Relaxed point defects in Y6Ni23 (Fm-3m)

Each is one defect in a periodic cell, named by the atoms that it adds and removes. Nearby atoms may have rearranged, and its site needn't be the most stable one. Unless it was free, the lattice is the bulk crystal's, which may come from another functional.

One interstitial H atom (HNi46Y12, net moment 12.7 μB), relaxed in r2SCAN with the lattice free:
59
Lattice="-5.839 0 5.839 5.839 0 5.839 0 11.6833 0" pbc="T T T"
Y -0.005 0.005 2.551
Ni -0.005 2.931 2.907
Ni -0.005 8.761 2.907
Y -0.005 5.846 3.297
Ni -2.061 3.792 3.772
Ni 2.052 3.792 3.772
Ni -2.061 7.901 3.772
Ni 2.052 7.901 3.772
Ni -1.436 1.456 4.397
Ni 1.427 1.456 4.397
Ni -1.436 10.236 4.397
Ni 1.427 10.236 4.397
Y -3.282 0.005 5.829
Ni -0.005 0.005 5.829
Y 3.273 0.005 5.829
Ni -2.926 2.931 5.829
Ni 2.916 2.931 5.829
Y -0.005 3.324 5.829
Y -2.536 5.846 5.829
H -0.005 5.846 5.829
Y 2.526 5.846 5.829
Y -0.005 8.369 5.829
Ni -2.926 8.761 5.829
Ni 2.916 8.761 5.829
Ni -1.436 1.456 7.26
Ni 1.427 1.456 7.26
Ni -4.406 4.418 7.266
Ni 4.397 4.418 7.266
Ni -4.406 7.275 7.266
Ni 4.397 7.275 7.266
Ni -1.436 10.236 7.26
Ni 1.427 10.236 7.26
Ni -3.79 2.06 7.882
Ni 3.781 2.06 7.882
Ni -2.061 3.792 7.885
Ni 2.052 3.792 7.885
Ni -2.061 7.901 7.885
Ni 2.052 7.901 7.885
Ni -3.79 9.632 7.882
Ni 3.781 9.632 7.882
Y -0.005 5.846 8.36
Ni -2.924 0.005 8.748
Ni 2.915 0.005 8.748
Ni -0.005 2.931 8.75
Ni -2.924 5.846 8.748
Ni 2.915 5.846 8.748
Ni -0.005 8.761 8.75
Y -0.005 0.005 9.106
Ni -2.058 2.06 9.614
Ni 2.049 2.06 9.614
Ni -2.058 9.632 9.614
Ni 2.049 9.632 9.614
Ni -1.442 4.418 10.23
Ni 1.433 4.418 10.23
Ni -1.442 7.275 10.23
Ni 1.433 7.275 10.23
Y -0.005 2.565 11.668
Ni -0.005 5.846 11.668
Y -0.005 9.127 11.668
